Relaxed structures from a DFT study of the ligand transfer F* + AlCl(CH3)2 → Cl* + AlF(CH3)2, which hands Cl to a top Hf atom (originally bonded to 6 F) on HfF4(100)

They can include metastable forms and reference structures, such as a clean host or a free molecule. Learned potentials proposed many of the starting structures, and made any amorphous part.

A slab (1 Al, 2 C, 1 Cl, 128 F, 6 H and 32 Hf atoms), relaxed in r2SCAN+rVV10 with the first 54 atoms held:
170
Lattice="12.5099 0 0 -3.1301 12.1119 0 0 0 30" pbc="T T F"
F 6.862 3.337 6
F -0.847 4.198 6.009
F -0.958 9.393 6
F 3.844 10.254 6.009
F 12.185 1.041 6.611
F 3.534 3.062 6.595
F 4.365 7.097 6.611
F 8.224 9.118 6.595
F 9.27 5.714 6.898
F 1.45 11.769 6.898
F 7.005 0.626 7.086
F -0.815 6.682 7.086
F 9.272 3.13 7.294
F 1.452 9.186 7.294
Hf 7.364 2.529 7.61
Hf 10.753 4.718 7.566
Hf -0.456 8.585 7.61
Hf 2.933 10.774 7.566
F 1.586 2.205 8.095
F 6.276 8.261 8.095
F 4.196 5.037 8.199
F 8.885 11.093 8.199
F 5.468 2.561 8.308
F 10.158 8.617 8.308
F 11.482 2.902 8.389
F 3.661 8.958 8.389
Hf -0.117 1.059 8.47
Hf 3.429 3.119 8.461
Hf 4.573 7.115 8.47
Hf 8.118 9.175 8.461
F 7.421 4.031 8.985
F -0.319 5.206 9.028
F -0.399 10.087 8.985
F 4.371 11.262 9.028
F 1.973 4.347 9.243
F 6.662 10.404 9.243
F 10.512 0.708 9.254
F 3.602 1.217 9.28
F 8.157 1.512 9.276
F 6.129 6.044 9.302
F 2.691 6.764 9.254
F 8.292 7.274 9.28
F 0.337 7.568 9.277
F -1.691 12.1 9.302
F 9.638 5.04 9.384
F 1.818 11.096 9.384
F 0.243 1.979 10.409
F 4.248 3.604 10.396
Hf 7.881 5.522 10.368
Hf 1.084 5.927 10.354
F 4.932 8.034 10.409
F 8.938 9.661 10.396
Hf 0.06 11.578 10.368
Hf 5.774 11.983 10.354
F 7.158 0.308 11.415
F 6.285 4.6 11.421
F 2.774 5.4 11.428
F -0.67 6.371 11.403
F 5.303 10.257 11.45
F -1.535 10.652 11.411
F 7.47 11.455 11.407
F 4.667 0.402 11.497
F 2.285 0.915 11.52
F 9.437 1.511 11.52
F 8.668 3.915 11.459
F 0.602 4.206 11.455
F 9.351 6.443 11.507
F 6.974 6.975 11.526
F 1.616 7.57 11.509
F 0.843 9.97 11.455
F 0.001 0.392 12.341
Hf 0.913 2.276 12.334
F 2.781 3.078 12.337
Hf 4.384 4.427 12.318
Hf 5.603 8.324 12.334
Hf 9.074 10.484 12.306
F 4.683 6.447 12.355
F 7.472 9.136 12.37
F 11.422 2.574 12.723
F 3.604 8.635 12.694
F 9.859 8.628 12.736
F 5.166 2.58 12.75
Hf 5.959 0.713 13.108
F 7.55 2.071 13.098
Hf 9.425 2.873 13.127
F 10.343 4.756 13.088
Hf 10.657 6.768 13.111
F -0.264 8.128 13.095
Hf 1.614 8.923 13.119
F 2.513 10.812 13.059
F 0.913 3.606 13.948
F 5.684 4.788 13.947
F -0.185 5.793 13.908
F 5.571 9.673 13.924
F -2.131 10.82 13.917
F 4.459 11.831 13.946
F 4.026 0.529 13.98
F 9.72 0.981 14.022
F 1.621 1.218 14.018
F 8.082 4.211 13.993
F 3.175 4.834 14.002
F 8.711 6.594 13.993
F 1.941 7.033 14
F 0.26 10.252 13.985
F 7.858 10.984 13.952
F 6.275 7.278 14.058
F 6.087 1.44 15.04
F -1.718 7.468 15.045
F 2.342 9.267 15.036
F 10.147 3.191 15.053
Hf 1.438 5.285 15.083
Hf 7.166 5.703 15.102
Hf 6.111 11.316 15.063
Hf -0.66 11.736 15.064
F 7.049 9.725 15.978
F -0.231 4.475 16.115
F -2.409 12.109 16.137
F 8.333 0.759 16.161
F 2.104 3.659 16.231
F 6.777 3.885 16.155
F 8.912 5.21 16.196
F 0.527 6.845 16.17
F -1.094 9.97 16.153
F 4.535 10.449 16.181
F 1.08 11.28 16.177
F 5.431 5.949 16.299
F 2.863 6.029 16.332
F 10.608 -0.001 16.434
F 2.864 1.188 16.375
F 7.549 7.219 16.407
Hf 6.908 2.002 16.969
Hf 10.453 4.118 16.975
Hf -0.937 8.068 16.982
F 9.562 8.47 17.046
Hf 2.626 10.171 16.983
F 11.507 2.287 17.087
F 4.874 2.429 17.055
F 3.498 8.313 17.169
F 6.198 0.079 17.319
F 8.802 2.887 17.285
F 0.918 9.015 17.265
F 10.889 6.131 17.375
Hf 12.029 0.458 17.803
Hf 7.644 8.859 17.827
Hf 2.985 2.631 17.852
Hf 4.269 6.533 17.89
F 5.776 7.962 17.943
F 3.905 4.464 18.033
F 9.042 10.596 18.11
F 1.258 1.366 18.278
F 6.609 10.332 18.506
F 6.819 2.2 18.829
F 10.612 3.997 18.839
F -1.004 8.264 18.846
F 2.697 10.149 18.857
F 1.647 3.766 18.966
Cl 2.174 6.774 19.278
F 3.666 1.749 19.361
F 8.173 7.943 19.381
F 11.23 0.776 19.464
F 5.177 6.087 19.479
H -0.709 5.753 20.414
Al 1.68 4.814 20.474
H 4.148 4.156 20.879
C -0.116 5.144 21.099
H -0.674 4.219 21.267
C 3.239 4.263 21.473
H 3.063 3.305 21.972
H -0.079 5.676 22.054
H 3.461 4.992 22.257

A slab (1 Al, 2 C, 1 Cl, 128 F, 6 H and 32 Hf atoms), relaxed in r2SCAN+rVV10 with the first 54 atoms held:
170
Lattice="12.5099 0 0 -3.1301 12.1119 0 0 0 30" pbc="T T F"
F 6.862 3.337 6
F -0.847 4.198 6.009
F -0.958 9.393 6
F 3.844 10.254 6.009
F 12.185 1.041 6.611
F 3.534 3.062 6.595
F 4.365 7.097 6.611
F 8.224 9.118 6.595
F 9.27 5.714 6.898
F 1.45 11.769 6.898
F 7.005 0.626 7.086
F -0.815 6.682 7.086
F 9.272 3.13 7.294
F 1.452 9.186 7.294
Hf 7.364 2.529 7.61
Hf 10.753 4.718 7.566
Hf -0.456 8.585 7.61
Hf 2.933 10.774 7.566
F 1.586 2.205 8.095
F 6.276 8.261 8.095
F 4.196 5.037 8.199
F 8.885 11.093 8.199
F 5.468 2.561 8.308
F 10.158 8.617 8.308
F 11.482 2.902 8.389
F 3.661 8.958 8.389
Hf -0.117 1.059 8.47
Hf 3.429 3.119 8.461
Hf 4.573 7.115 8.47
Hf 8.118 9.175 8.461
F 7.421 4.031 8.985
F -0.319 5.206 9.028
F -0.399 10.087 8.985
F 4.371 11.262 9.028
F 1.973 4.347 9.243
F 6.662 10.404 9.243
F 10.512 0.708 9.254
F 3.602 1.217 9.28
F 8.157 1.512 9.276
F 6.129 6.044 9.302
F 2.691 6.764 9.254
F 8.292 7.274 9.28
F 0.337 7.568 9.277
F -1.691 12.1 9.302
F 9.638 5.04 9.384
F 1.818 11.096 9.384
F 0.243 1.979 10.409
F 4.248 3.604 10.396
Hf 7.881 5.522 10.368
Hf 1.084 5.927 10.354
F 4.932 8.034 10.409
F 8.938 9.661 10.396
Hf 0.06 11.578 10.368
Hf 5.774 11.983 10.354
F 7.156 0.306 11.417
F 0.607 4.204 11.447
F 6.284 4.601 11.412
F 2.778 5.403 11.421
F -0.667 6.364 11.41
F 0.844 9.969 11.449
F -1.534 10.654 11.415
F 7.471 11.458 11.411
F 4.666 0.393 11.505
F 2.288 0.92 11.518
F 9.433 1.509 11.529
F 8.657 3.92 11.48
F 9.351 6.448 11.504
F 6.978 6.979 11.521
F 1.621 7.576 11.498
F 5.305 10.258 11.452
F 0.004 0.391 12.345
Hf 0.915 2.276 12.332
Hf 4.389 4.427 12.314
Hf 5.607 8.324 12.34
Hf 9.072 10.485 12.307
F 2.785 3.081 12.352
F 4.693 6.446 12.354
F 7.474 9.141 12.37
F 5.168 2.573 12.741
F 11.422 2.573 12.71
F 3.607 8.633 12.701
F 9.852 8.628 12.736
Hf 5.964 0.713 13.117
F 7.552 2.065 13.104
Hf 9.431 2.869 13.142
F 10.33 4.754 13.084
Hf 10.645 6.768 13.112
F -0.267 8.122 13.089
Hf 1.612 8.923 13.105
F 2.517 10.81 13.067
F 0.9 3.624 13.921
F 5.709 4.767 13.931
F -0.213 5.786 13.921
F 5.588 9.677 13.932
F -2.131 10.815 13.922
F 4.026 0.522 13.985
F 9.734 0.985 14.045
F 1.619 1.218 14.023
F 3.186 4.886 13.976
F 8.703 6.566 14.003
F 1.923 7.027 13.973
F 0.256 10.245 13.976
F 7.867 10.98 13.969
F 4.468 11.837 13.954
F 8.094 4.163 14.066
F 6.295 7.273 14.052
F -1.742 7.493 15.035
F 2.335 9.246 15.023
F 6.068 1.456 15.055
F 10.218 3.195 15.056
Hf 1.436 5.297 15.058
Hf 7.152 5.686 15.125
Hf 6.124 11.319 15.084
Hf -0.657 11.724 15.058
F 2.281 3.607 16.014
F 7.045 9.72 16.02
F -0.157 4.445 16.143
F 0.496 6.855 16.126
F -2.412 12.107 16.144
F 8.32 0.763 16.162
F 6.724 3.891 16.218
F 8.913 5.2 16.222
F 5.392 5.984 16.217
F -1.089 9.972 16.168
F 4.544 10.465 16.165
F 1.084 11.251 16.176
F 2.856 1.168 16.37
F 2.799 6.093 16.354
F 10.604 0 16.49
F 7.512 7.204 16.452
Hf 6.89 1.988 16.991
Hf 10.481 4.108 16.985
Hf -0.946 8.066 16.977
Hf 2.646 10.132 16.969
F 11.57 2.274 17.147
F 3.645 8.318 17.066
F 9.547 8.46 17.051
F 4.858 2.357 17.225
F 6.196 0.046 17.319
F 8.809 2.883 17.252
F 0.949 8.968 17.266
F 10.905 6.121 17.352
Hf 12.069 0.436 17.84
Hf 2.817 2.688 17.768
F 3.753 4.496 17.888
Hf 4.215 6.507 17.89
Hf 7.624 8.81 17.866
F 8.97 10.57 18.131
F 5.814 7.759 18.196
F 1.409 1.13 18.394
F 1.33 3.671 18.431
F 6.513 10.224 18.531
F -1.007 8.282 18.836
F 2.745 10.082 18.84
F 6.91 2.107 18.866
F 10.565 4.011 18.851
F 2.849 6.854 19.131
F 8.259 7.986 19.433
F 11.27 0.75 19.501
F 3.694 2.555 19.601
Cl 5.614 5.334 19.721
H 2.095 4.966 20.673
Al 4.337 3.728 20.915
H 6.504 2.436 21.319
C 2.726 4.623 21.494
C 5.652 2.744 21.926
H 2.119 3.947 22.105
H 2.949 5.498 22.11
H 5.217 1.84 22.364
H 6.037 3.346 22.754

A molecule (1 Al, 2 C, 1 F and 6 H atoms), relaxed in r2SCAN+rVV10:
10
pbc="F F F"
F 1.023 -0.117 -2.023
Al 0.268 -0.031 -0.551
C 0.319 1.695 0.329
H -0.13 2.468 -0.301
H -0.199 1.705 1.289
H 1.352 2.01 0.505
C -0.543 -1.669 0.093
H 0.227 -2.379 0.41
H -1.208 -1.514 0.943
H -1.11 -2.169 -0.696
